Trigonal Ta4C3P from first principles

This crystal was modelled from Zr4C3P (R-3m; itself a constructed crystal) by replacing Zr by Ta.

r2SCAN: meta-GGA DFT (our DFT code), gave the structure
HSE06: hybrid DFT (our DFT code), relaxed for itself
PBEsol: plane-wave DFT (our DFT code), relaxed for itself
PET-OMat-S: machine-learned potential, relaxed for itself

Computing times, on virtual CPUs of a shared AMD EPYC server
Method | k-points | One run
r2SCAN (our DFT code) | 12×12×12 | 90 s on 1 CPU
r2SCAN (VASP) | 12×12×12 | not given
PBEsol (our DFT code) | 12×12×12 | 53 s on 1 CPU
TM (VASP) | 12×12×12 | not given
r2SCAN+SOC (our DFT code) | 12×12×12 | 1.7 min on 2 CPUs
HSE06 (our DFT code) | 10×10×10 | 30 s on 12 CPUs
PET-OMat-S | n/a | under 1 s on 1 CPU
One run is the wall time to compute the 8-atom cell from scratch, at fixed geometry with those k-points, plus any analysis of its bands, orbitals and charges, which differs between methods.

The formation energy's elemental references include diamond-cubic C and orthorhombic P. HSE06 tends to make a metal's bands too wide and its moments too large, so a GGA is often nearer to measurement. The density of states is a broadened average over interpolated bands, and can be 20% or more from the value at the Fermi level itself.

The crystal is trigonal, R-3m (No. 166, hexagonal axes), with a = 3.199 Å, c = 33.411 Å. Its sites are C 3a (0, 0, 0), 6c (0, 0, 0.2566); P 3b (0, 0, 1/2); Ta 6c (0, 0, 0.1114), 6c (0, 0, 0.3731).

Property | r2SCAN | HSE06 | PBEsol | PET-OMat-S
Formation energy (eV/atom) | −0.690 | −0.704 | −0.665 | −0.606
Volume per atom (Å³) | 12.34 | 12.22 | 12.14 | 12.49
Bulk modulus (GPa) | 283 | 294 | 288 | 256
Density of states at E_F (states/eV per atom) | 0.36 | 0.32 | 0.38 | n/a
Shear modulus (GPa) | 147 | n/a | 137 | 123
Debye temperature from elasticity (K) | 477 | n/a | 461 | 439
Highest phonon at Γ (cm⁻¹) | n/a | 678 | 671 | 654

It has no band gap in r2SCAN, and the states at the Fermi level are mainly Ta d. It has none in HSE06 either.

At 0 K, PBEsol finds no imaginary vibration at the zone centre.